Relaxed crystal structures

Sr3O2(OH)2 (R-3m), relaxed in r2SCAN+rVV10:
{"group": "R-3m", "cell": {"a": 3.707, "c": 32.51}, "sites": [["Sr", "3a", 0, 0, 0], ["Sr", "6c", 0, 0, 0.4237], ["O", "6c", 0, 0, 0.2883], ["O", "6c", 0, 0, 0.1289], ["H", "6c", 0, 0, 0.1585]]}

Na2Sr3O4 (R-3m), relaxed in r2SCAN+rVV10:
{"group": "R-3m", "cell": {"a": 3.683, "c": 36.298}, "sites": [["Sr", "3a", 0, 0, 0], ["Sr", "6c", 0, 0, 0.4143], ["O", "6c", 0, 0, 0.2928], ["O", "6c", 0, 0, 0.1212], ["Na", "6c", 0, 0, 0.1884]]}

K2Sr3O4 (R-3m), relaxed in r2SCAN+rVV10:
{"group": "R-3m", "cell": {"a": 3.72, "c": 41.729}, "sites": [["Sr", "3a", 0, 0, 0], ["Sr", "6c", 0, 0, 0.4033], ["O", "6c", 0, 0, 0.2984], ["O", "6c", 0, 0, 0.1047], ["K", "6c", 0, 0, 0.1979]]}

K2SrO2 (Pbcn), relaxed in r2SCAN+rVV10:
{"group": "Pbcn", "cell": {"a": 9.858, "b": 6.47, "c": 6.686}, "sites": [["Sr", "4c", 0, 0.0322, 0.25], ["O", "8d", 0.1063, 0.2098, 0.9736], ["K", "8d", 0.3465, 0.0868, 0.1136]]}

Na2Sr7O8 (P-3m1), relaxed in r2SCAN+rVV10:
{"group": "P-3m1", "cell": {"a": 3.658, "c": 23.978}, "sites": [["Sr", "1a", 0, 0, 0], ["Sr", "2d", "1/3", "2/3", 0.8768], ["Sr", "2d", "1/3", "2/3", 0.2464], ["Sr", "2c", 0, 0, 0.3696], ["O", "2d", "1/3", "2/3", 0.0616], ["O", "2c", 0, 0, 0.1848], ["O", "2d", "1/3", "2/3", 0.692], ["O", "2d", "1/3", "2/3", 0.4308], ["Na", "2d", "1/3", "2/3", 0.533]]}

Li2SrO2 (P-3m1), relaxed in r2SCAN+rVV10:
{"group": "P-3m1", "cell": {"a": 3.484, "c": 5.636}, "sites": [["Sr", "1a", 0, 0, 0], ["O", "2d", "1/3", "2/3", 0.2684], ["Li", "2d", "1/3", "2/3", 0.6062]]}

Na2Sr7O8 (P-3m1), relaxed in r2SCAN+rVV10:
{"group": "P-3m1", "cell": {"a": 3.658, "c": 47.988}, "sites": [["O", "1a", 0, 0, 0], ["Na", "2d", "1/3", "2/3", 0.0178], ["Na", "2c", 0, 0, 0.0512], ["O", "2d", "1/3", "2/3", 0.0692], ["Sr", "2d", "1/3", "2/3", 0.9002], ["O", "2c", 0, 0, 0.1306], ["Sr", "2d", "1/3", "2/3", 0.1614], ["O", "2d", "1/3", "2/3", 0.8078], ["Sr", "2c", 0, 0, 0.223], ["O", "2d", "1/3", "2/3", 0.2537], ["Sr", "2d", "1/3", "2/3", 0.7155], ["O", "2c", 0, 0, 0.3153], ["Sr", "2d", "1/3", "2/3", 0.3461], ["O", "2d", "1/3", "2/3", 0.6231], ["Sr", "2c", 0, 0, 0.4077], ["O", "2d", "1/3", "2/3", 0.4384], ["Sr", "2d", "1/3", "2/3", 0.5308], ["O", "1b", 0, 0, 0.5]]}

Na2Sr7O8 (R-3m), relaxed in r2SCAN+rVV10:
{"group": "R-3m", "cell": {"a": 7.27, "c": 18.299}, "sites": [["Sr", "3b", 0, 0, 0.5], ["Sr", "9e", 0.5, 0, 0], ["Sr", "9d", 0.5, 0, 0.5], ["O", "6c", 0, 0, 0.2478], ["O", "18h", 0.1694, 0.8306, 0.0859], ["Na", "6c", 0, 0, 0.0579]]}
